Relaxed structures: amorphous Ge23Sb12Se65

A learned potential made each cell by melting and quenching, and DFT then relaxed it at 0 K.

A cell of the glass, with its volume free (Ge23Sb12Se65), relaxed in r2SCAN+rVV10:
100
Lattice="14.6108 0 0 0 14.6108 0 0 0 14.6108" pbc="T T T"
Sb 6.507 12.873 0.083
Sb 6.86 5.91 0.259
Se 3.145 6.487 0.309
Ge 10.65 0.475 0.359
Se 4.453 2.723 0.503
Se 1.687 14.498 0.985
Se 1.002 3.525 1.296
Sb 10.514 4.187 1.314
Sb 14.378 7.052 1.338
Ge 3.444 12.996 1.566
Ge 2.643 1.888 1.794
Se 13.45 9.416 1.764
Se 8.927 14.367 1.84
Se 10.062 8.652 1.856
Ge 7.664 8.859 2.014
Se 12.267 1.045 2.05
Se 5.428 14.167 2.123
Se 12.667 5.285 2.589
Se 7.636 11.144 2.821
Se 2.528 11.43 3.077
Se 11.718 11.972 3.3
Ge 10.82 14.19 3.268
Ge 9.847 10.482 3.379
Se 6.21 3.677 3.644
Se 6.438 7.701 3.693
Se 2.955 1.817 4.137
Se 9.598 5.105 4.054
Se 3.07 5.97 4.076
Sb 11.785 7.115 4.303
Se 14.526 7.786 4.313
Ge 7.36 5.631 4.359
Ge 4.036 3.893 4.625
Ge 2.162 12.494 5.149
Se 0.159 13.838 5.153
Sb 0.746 5.536 5.263
Se 10.472 0.372 5.448
Se 9.776 9.487 5.554
Se 4.148 13.505 6.001
Se 6.222 10.284 6.101
Se 9.084 13.204 6.085
Se 12.263 5.537 6.344
Se 2.149 10.497 6.436
Se 7.251 1.819 6.478
Se 6.928 5.893 6.697
Sb 10.967 11.478 6.738
Se 3.809 3.592 7.006
Ge 4.31 11.339 6.987
Ge 6.144 3.752 7.322
Ge -0.001 0.085 7.386
Se 14.356 2.468 7.616
Se 1.141 6.72 7.597
Ge 13.433 6.77 7.999
Se 10.422 3.017 8.097
Se 4.389 7.502 8.275
Sb 6.435 9.189 8.44
Se 12.503 14.156 8.436
Se 9.542 6.926 8.549
Se 12.819 9.026 8.542
Se 1.841 13.923 8.603
Ge 7.205 1.298 8.81
Ge 12.378 1.906 8.834
Se 9.617 10.899 8.911
Se 4.868 11.077 9.313
Se 5.552 14.307 9.349
Ge 10.75 5.035 9.436
Ge 10.637 8.839 9.518
Se 6.672 3.49 9.608
Se 1.426 9.945 9.839
Se 13.049 5.408 9.9
Se 8.954 0.377 10.127
Ge 3.264 8.501 10.09
Sb 3.33 4.318 10.46
Sb 0.91 14.4 10.97
Se 2.084 6.579 11.132
Ge 7.081 13.832 11.129
Se 12.721 1.965 11.193
Se 14.008 12.295 11.254
Se 9.712 4.815 11.523
Se 7.235 11.455 11.598
Ge 1.435 11.237 11.833
Se 10.262 8.73 11.876
Se 4.638 8.978 11.989
Se 10.69 12.942 11.983
Se 2.921 13.084 11.969
Se 5.398 5.078 12.219
Se 1.778 3.392 12.324
Ge 11.118 3.166 12.468
Ge 3.935 6.841 12.732
Se 6.128 0.257 13.03
Sb 9.397 10.946 13.007
Se 9.403 1.903 13.567
Se 13.229 7.124 13.552
Sb 13.306 9.678 13.771
Se 1.301 10.054 13.857
Se 11.992 13.485 13.856
Se 12.56 3.79 14.182
Ge 2.711 4.162 14.376
Se 9.472 6.069 14.52
Se 6.747 8.477 14.489
Se 4.29 11.48 14.563

A cell of the glass, with its volume free (Ge23Sb12Se65), relaxed in r2SCAN+rVV10:
100
Lattice="14.6558 0 0 0 14.6558 0 0 0 14.6558" pbc="T T T"
Se 1.86 6.852 0.017
Se 14.045 9.258 0.244
Sb 3.43 4.781 0.287
Se 10.372 8.819 0.26
Se 0.509 12.734 0.806
Ge 14.535 2.883 0.876
Ge 6.408 7.212 1.047
Ge 5.753 0.528 1.426
Se 4.323 13.364 1.894
Se 7.929 14.223 1.887
Se 1.258 1.445 2.073
Se 4.803 5.991 2.229
Se 13.965 4.5 2.451
Se 7.715 8.607 2.455
Se 8.114 3.474 2.573
Se 3.978 10.177 2.833
Se 11.259 1.208 3.039
Se 12.562 11.761 2.964
Ge 8.918 1.318 3.164
Se 4.765 1.912 3.227
Se 1.361 7.866 3.814
Ge 6.03 9.494 3.836
Ge 0.359 2.764 4.056
Sb 12.69 9.443 4.145
Ge 6.691 2.906 4.368
Sb 4.79 14.064 4.397
Se 2.473 4.13 4.71
Ge 3.158 9.027 4.743
Se 10.129 9.788 4.652
Se 11.527 2.561 4.938
Se 7.024 11.325 4.971
Se 2.315 13.769 5.024
Ge 12.572 12.567 5.198
Se 7.953 1.153 5.362
Se 5.17 7.922 5.407
Sb 0.915 5.948 5.54
Se 9.813 5.946 5.717
Se 5.934 4.587 5.765
Se 13.862 14.431 5.83
Se 10.434 13.37 5.884
Se 13.42 10.667 6.312
Ge 11.71 0.657 6.392
Ge 9.977 8.282 6.425
Se 2.656 10.511 6.527
Se 4.814 0.999 7.227
Ge 2.668 14.604 7.23
Se 13.101 4.121 7.279
Se 2.602 6.6 7.426
Sb 6.451 10.552 7.421
Ge 11.356 5.728 7.55
Sb 7.856 4.28 7.571
Se 12.051 7.98 7.623
Se 1.172 1.713 7.774
Se 7.51 12.894 7.873
Se 8.414 8.876 8.1
Sb 3.596 3.112 8.235
Ge 2.257 8.839 8.174
Se 11.042 1.002 8.646
Sb 6.247 6.192 8.986
Se 2.501 13.109 9.045
Ge 12.026 3.103 9.16
Se 0.218 9.397 9.178
Se 6.146 3.596 9.521
Se 10.417 4.854 9.573
Se 3.688 8.923 10.067
Ge 7.898 12.559 10.176
Sb 1.477 0.509 10.419
Se 10.246 12.397 10.482
Se 3.42 2.177 10.654
Se 6.961 0.076 10.759
Se 13.597 3.046 10.9
Se 0.801 6.198 10.924
Se 6.758 10.635 10.876
Se 7.777 6.782 10.966
Sb 1.412 8.705 11.405
Se 12.11 9.287 11.512
Se 10.167 1.86 11.939
Sb 4.823 12.406 11.905
Se 0.009 11.879 11.966
Ge 10.589 10.956 12.345
Sb 12.6 1.073 12.371
Se 4.603 4.874 12.544
Ge 6.378 6.394 12.825
Se 2.839 14.548 12.842
Ge 7.22 0.151 13.113
Ge 0.392 5.709 13.189
Se 8.861 9.621 13.289
Se 1.027 3.416 13.433
Ge 1.754 12.578 13.447
Se 3.394 10.861 13.506
Ge 12.31 8.227 13.639
Se 12.692 5.894 13.679
Se 5.509 8.377 13.832
Se 9.373 0.76 13.916
Se 6.535 12.699 13.876
Se 5.726 1.797 14.11
Ge 13.688 11.471 14.112
Se 11.501 12.348 14.078
Se 7.917 5.794 14.525
Se 12.4 2.29 14.638

A cell of the glass, with its volume free (Ge23Sb12Se65), relaxed in r2SCAN+rVV10:
100
Lattice="14.5186 0 0 0 14.5186 0 0 0 14.5186" pbc="T T T"
Ge 10.504 6.981 0.099
Se 12.897 7.033 0.059
Se 0.156 2.574 0.34
Se 4.118 2.759 0.367
Ge 1.225 9.497 0.423
Ge 13.383 0.597 0.511
Se 10.997 1.195 0.521
Se 3.303 10.628 0.518
Se 13.791 10.842 0.464
Sb 4.045 5.447 0.698
Se 7.633 14.189 0.748
Se 10.165 4.829 1.126
Se 9.236 8.619 1.136
Sb 10.01 13.307 1.239
Ge 2.192 1.723 1.314
Se 2.561 13.914 1.454
Se 1.515 7.71 1.964
Ge 7.708 6.779 2.1
Se 7.148 2.955 2.645
Se 13.427 14.089 2.576
Se 6.014 8.59 2.742
Ge 7.404 0.638 2.903
Sb 12.714 10.819 2.852
Se 3.799 5.359 3.35
Se 12.316 8.222 3.36
Se 2.271 2.3 3.596
Se 13.164 4.008 3.69
Ge 0.113 8.325 3.775
Se 7.989 11.342 3.812
Se 9.628 0.358 3.862
Se 3.784 11.187 4.08
Se 5.505 14.366 4.077
Ge 5.152 7.111 4.308
Se 0.346 10.635 4.297
Sb 14.434 1.778 4.542
Ge 5.89 12.099 4.679
Sb 5.798 3.447 4.861
Ge 9.192 12.91 5.162
Se 6.893 5.779 5.274
Ge 14.254 4.926 5.53
Se 0.974 6.939 5.505
Se 11.073 11.706 5.978
Se 7.624 2.041 6.163
Ge 3.982 10.285 6.273
Se 4.179 7.936 6.359
Se 11.599 1.6 6.559
Se 0.945 3.254 6.586
Se 9.433 4.856 6.565
Se 13.874 13.169 6.66
Sb 11.295 7.561 6.766
Se 1.45 14.213 6.889
Se 5.913 11.451 6.973
Se 8.276 13.636 7.214
Se 12.892 5.44 7.545
Ge 11.187 3.675 7.638
Se 3.943 4.716 7.834
Se 13.047 9.274 7.753
Se 2.183 10.519 7.826
Ge 12.535 0.015 8.143
Se 6.776 2.465 8.297
Sb 9.681 11.7 8.265
Ge 2.283 12.781 8.615
Ge 8.311 4.266 8.652
Sb 2.041 6.121 8.996
Se 10.009 7.801 8.98
Se 4.274 13.931 9.149
Se 13.636 1.524 9.574
Se 11.216 13.266 9.649
Se 7.226 6.058 9.73
Se 10.297 3.541 9.808
Ge 12.135 8.494 9.798
Ge 5.072 5.061 9.876
Se 1.085 3.971 10.042
Se 0.69 12.49 10.368
Se 13.361 6.641 10.636
Se 3.714 6.715 10.937
Se 4.431 10.488 10.9
Se 7.534 13.105 10.884
Ge 5.177 12.704 11.005
Ge 0.221 0.172 11.194
Se 5.034 3.202 11.312
Se 8.185 9.385 11.589
Se 12.132 9.864 11.719
Se 2.244 1.037 11.981
Sb 2.559 3.679 12.151
Sb 10.665 1.195 12.362
Se 9.709 6.444 12.434
Ge 13.463 8.05 12.549
Se 12.181 3.321 12.609
Ge 8.148 11.516 12.611
Se 8.511 2.7 12.701
Se 1.234 8.63 12.729
Sb 5.833 9.161 12.74
Se 13.345 13.814 12.977
Se 4.796 13.76 13.079
Se 10.249 12.38 13.237
Ge 10.119 4.303 13.325
Sb 2.485 12.745 13.671
Se 6.602 11.05 14.343
Se 6.432 5.836 14.51

A cell of the glass, with its volume free (Ge23Sb12Se65), relaxed in r2SCAN+rVV10:
100
Lattice="14.5109 0 0 0 14.5109 0 0 0 14.5109" pbc="T T T"
Se 4.814 3.377 0.156
Se 12.744 3.586 0.481
Se 5.92 1.349 0.589
Se 7.849 10.078 0.647
Se 2.867 12.102 0.987
Se 1.575 1.349 1.23
Ge 7.941 2.408 1.329
Se 4.35 8.617 1.291
Se 0.285 9.591 1.293
Se 9.87 0.987 1.395
Se 7.543 6.472 1.622
Se 13.569 13.363 2.032
Ge 1.4 13.683 2.016
Sb 12.681 10.894 2.212
Ge 5.876 7.64 2.818
Sb 2.608 7.867 3.102
Se 10.356 8.402 3.073
Se 5.878 12.691 3.128
Se 10.651 4.623 3.161
Ge 3.682 11.785 3.202
Se 13.84 6.316 3.261
Se 9.978 12.145 3.422
Se 7.249 3.123 3.518
Ge 8.392 5.208 3.456
Sb 4.408 0.888 4.007
Ge 11.624 6.6 4.024
Se 4.452 6.291 4.11
Se 6.739 9.455 4.155
Sb 8.74 14.306 4.208
Se 2.353 13.553 4.287
Se 2.862 10.037 4.572
Ge 8.735 8.412 4.819
Se 13.137 10.526 4.768
Se 3.227 2.982 5.203
Se 10.457 1.391 5.319
Ge 10.919 11.203 5.389
Se 8.153 6.238 5.576
Sb 14.189 5.472 5.725
Sb 6.797 12.582 5.716
Se 0.407 1.284 5.808
Se 13.789 13.726 5.787
Se 5.394 0.191 6.246
Se 1.664 7.165 6.249
Se 11.986 6.684 6.376
Se 9.63 9.602 6.63
Ge 11.809 0.079 6.741
Ge 4.896 8.534 7.177
Se 10.626 12.615 7.29
Se 6.545 4.078 7.383
Se 4.438 10.931 7.475
Ge 3.308 3.176 7.574
Se 4.555 5.18 7.915
Ge 0.241 1.481 8.171
Ge 1.358 8.194 8.374
Se 7.114 8.462 8.414
Se 1.153 10.565 8.487
Se 12.411 1.468 8.619
Se 1.18 3.642 8.605
Se 13.312 10.701 8.623
Se 8.55 1.489 8.812
Se 6.575 13.015 8.805
Se 4.279 1.578 9.059
Ge 6.475 2.553 9.219
Se 9.09 5.367 9.232
Se 1.474 14.198 9.178
Se 3.432 7.857 9.516
Se 14.173 7.063 9.589
Ge 5.686 10.823 9.654
Ge 8.235 14.018 10.101
Sb 6.913 6.538 10.185
Se 10.703 8.738 10.238
Ge 13.019 9.025 10.274
Se 10.42 13.077 10.353
Ge 10.173 6.504 10.965
Se 3.707 11.758 11.172
Se 6.588 3.361 11.436
Ge 1.699 0.334 11.485
Se 11.898 4.934 11.496
Se 7.973 10.775 11.532
Sb 2.925 9.405 11.67
Se 0.543 2.338 12.056
Sb 4.093 3.058 12.125
Se 3.964 0.461 12.271
Se 11.249 1.453 12.254
Se 13.731 10.047 12.322
Se 8.377 7.058 12.382
Se 7.723 14.447 12.41
Se 5.202 8.458 12.526
Ge 10.038 13.917 12.532
Se 0.606 13.239 12.819
Sb 6.121 10.817 13.342
Sb 9.714 10.125 13.352
Ge 12.787 5.511 13.615
Se 0.484 6.416 13.578
Sb 14.068 0.84 13.997
Ge 13.754 8.404 14.031
Se 10.865 12.441 14.134
Ge 10.661 2.551 14.266
Se 8.781 4.02 14.279
Se 11.63 7.389 14.503

A cell of the glass, with its volume free (Ge23Sb12Se65), relaxed in r2SCAN+rVV10:
100
Lattice="14.5669 0 0 0 14.5669 0 0 0 14.5669" pbc="T T T"
Ge 3.484 4.461 0.05
Se 4.235 13.55 0.147
Se 7.367 0.99 0.321
Se 1.301 10.7 0.541
Sb 9.443 4.771 0.712
Se 2.467 6.433 0.872
Sb 1.743 13.221 0.897
Ge 4.382 7.874 0.969
Se 10.139 12.929 0.98
Sb 12.523 7.237 1.226
Ge 7.789 13.4 1.169
Se 6.494 6.838 1.393
Se 4.718 3.201 1.629
Se 10.803 2.779 1.779
Se 14.004 5.159 1.88
Ge 5.788 4.992 2.738
Se 4.007 9.4 2.706
Ge 12.03 4.399 2.979
Se 10.737 6.396 3.053
Se 6.592 13.148 3.215
Se 0.036 0.709 3.285
Se 2.474 12.369 3.339
Se 12.999 11.756 3.643
Se 7.738 4.188 3.689
Se 1.767 3.827 4.037
Ge 0.39 13.069 4.09
Se 4.303 5.875 4.363
Sb 5.558 8.124 4.411
Se 7.518 0.269 4.569
Se 9.233 11.252 4.803
Se 14.222 7.279 5.021
Se 12.586 3.674 5.148
Ge 0.07 4.945 5.193
Se 3.469 0.656 5.31
Sb 1.079 1.718 5.43
Ge 6.541 3.444 5.756
Ge 9.024 13.43 5.758
Ge 12.528 12.513 5.85
Se 11.162 14.49 5.948
Se 3.785 8.702 6.261
Se 8.818 2.651 6.496
Se 0.165 13.172 6.472
Se 6.838 5.723 6.999
Se 4.268 12.286 7.027
Ge 9.648 10.809 7.112
Ge 13.663 6.851 7.312
Se 12.002 10.827 7.439
Ge 3.823 1.408 7.536
Se 0.378 4.86 7.577
Se 11.356 6.562 7.701
Se 8.637 8.758 7.718
Se 3.397 3.653 7.864
Sb 5.197 10.047 7.935
Se 8.393 12.669 7.977
Se 5.967 0.65 8.203
Ge 8.708 4.433 8.181
Ge 5.069 5.333 8.746
Sb 2.322 7.146 8.926
Se 2.218 0.405 9.022
Sb 9.862 0.848 9.025
Se 14.485 8.288 8.974
Ge 3.244 12.868 9.079
Se 1.562 11.167 9.156
Se 13.508 0.065 9.698
Se 11.135 3.025 9.808
Se 3.262 9.626 9.799
Se 6.777 3.966 10.099
Ge 9.014 8.729 10.102
Ge 6.065 1.711 10.322
Sb 11.679 6.579 10.285
Se 5.808 7.704 10.287
Se 11.386 9.293 10.415
Se 11.432 13.773 10.361
Se 0.318 3.673 10.63
Ge 13.126 2.128 10.825
Se 9.091 6.494 10.791
Se 4.799 12.566 10.899
Se 8.008 0.412 11.059
Se 7.616 10.288 11.202
Se 2.141 6.707 11.498
Se 9.381 11.837 11.697
Se 4.31 1.701 11.937
Ge 4.437 7.057 12.092
Se 1.303 13.663 12.371
Ge 3.648 13.973 12.451
Sb 0.749 10.866 12.611
Ge 12.054 9.591 12.828
Se 8.715 3.701 12.949
Se 12.838 11.806 12.863
Se 5.165 4.989 12.992
Se 13.883 8.199 12.987
Se 12.902 1.997 13.194
Sb 14.445 4.13 13.177
Sb 9.369 1.28 13.265
Se 4.613 8.987 13.477
Se 11.352 5.916 13.876
Ge 9.257 11.309 14.039
Se 1.891 2.778 14.14
Se 10.147 9.107 14.191
Se 6.955 11.479 14.561

A cell of the glass, with its volume free (Ge23Sb12Se65), relaxed in r2SCAN+rVV10:
100
Lattice="14.5944 0 0 0 14.5944 0 0 0 14.5944" pbc="T T T"
Se 9.847 0.083 0.018
Se 9.556 4.136 0.021
Se 6.73 12.325 0.019
Se 1.513 13.655 0.652
Ge 7.608 14.415 0.676
Se 3.791 9.306 0.771
Se 3.965 5.415 0.899
Ge 12.41 10.079 0.871
Se 4.533 12.788 0.856
Sb 9.819 7.465 1.111
Ge 14.19 12.556 1.46
Se 13.154 4.047 1.72
Ge 10.84 3.732 1.974
Se 14.521 10.241 1.973
Se 3.803 1.845 2.208
Se 7.506 7.19 2.331
Ge 4.689 10.888 2.296
Sb 1.371 1.073 2.379
Se 10.841 9.433 2.519
Sb 3.885 7.445 2.563
Se 7.023 3.523 2.781
Sb 2.673 4.163 2.827
Se 7.039 10.724 2.797
Se 7.078 14.49 2.972
Se 1.308 7.125 3.082
Se 12.964 13.774 3.079
Se 10.55 1.71 3.176
Se 10.53 5.445 3.59
Ge 8.155 5.382 3.701
Ge 8.253 1.788 3.767
Se 3.485 10.807 4.353
Ge 4.753 5.167 4.509
Se 1.986 14.306 4.518
Se 6.907 9.391 4.744
Ge 14.321 13.99 5.027
Ge 1.628 6.833 5.429
Se 10.534 14.124 5.387
Ge 5.468 10.991 5.694
Se 6.373 13.197 5.801
Se 4.51 3.228 6.016
Se 0.614 4.762 5.992
Se 7.749 5.636 6.029
Se 3.866 7.034 5.988
Se 13.815 1.365 6.216
Se 8.111 1.675 6.164
Sb 12.692 8.925 6.162
Se 10.209 11.995 6.321
Se 14.254 12.047 6.385
Ge 6.713 3.552 6.67
Se 0.658 8.62 6.708
Se 11.747 6.621 6.768
Ge 11.696 0.8 7.1
Se 10.731 2.899 7.638
Ge 12.208 12.1 7.581
Sb 13.862 5.755 8.004
Se 5.331 10.634 8.079
Ge 6.051 12.917 8.125
Se 6.805 7.403 8.645
Se 12.219 9.967 8.56
Se 4.338 14.574 8.661
Se 12.713 3.531 8.833
Se 11.946 13.969 9.019
Se 7.098 3.451 9.054
Se 2.169 11.428 9.233
Sb 2.75 8.688 9.433
Sb 2.748 3.054 9.546
Se 3.683 5.479 9.477
Se 7.905 13.394 9.498
Ge 6.013 5.443 9.732
Sb 8.782 10.895 9.743
Se 0.352 8.462 10.416
Ge 3.138 13.351 10.39
Se 0.719 4.09 10.721
Se 9.929 7.9 10.743
Ge 7.537 7.898 10.852
Sb 0.119 11.725 10.914
Se 1.064 14.229 11.04
Sb 5.831 0.799 11.249
Se 9.481 2.212 11.324
Se 6.796 10.105 11.301
Ge 12.072 2.231 11.414
Se 10.375 11.569 11.707
Se 3.71 2.205 11.835
Se 3.727 8.463 11.824
Se 6.678 5.993 11.977
Se 4.77 13.084 12.043
Se 12.499 4.534 12.367
Ge 1.467 8.723 12.521
Ge 10.232 9.363 12.62
Sb 2.226 5.139 12.863
Se 1.305 11.015 13.115
Ge 9.039 2.048 13.565
Se 12.284 8.572 13.576
Se 12.706 1.122 13.668
Se 6.601 1.631 13.948
Se 0.754 7.033 13.986
Ge 13.469 3.293 14.077
Se 8.442 9.07 14.124
Se 1.254 3.194 14.253
Se 12.338 12.276 14.551
